Relaxed crystal structures

In3GaN4 (P63mc), relaxed in r2SCAN:
{"group": "P6_3mc", "cell": {"a": 6.906, "c": 5.59}, "sites": [["In", "6c", 0.1696, 0.8304, 0], ["Ga", "2b", "1/3", "2/3", 0.4986], ["N", "2b", "1/3", "2/3", 0.151], ["N", "6c", 0.1771, 0.8229, 0.6115]]}

InN (P63mc), relaxed in HSEsol:
{"group": "P6_3mc", "cell": {"a": 3.511, "c": 5.658}, "sites": [["In", "2b", "1/3", "2/3", 0], ["N", "2b", "1/3", "2/3", 0.3796]]}
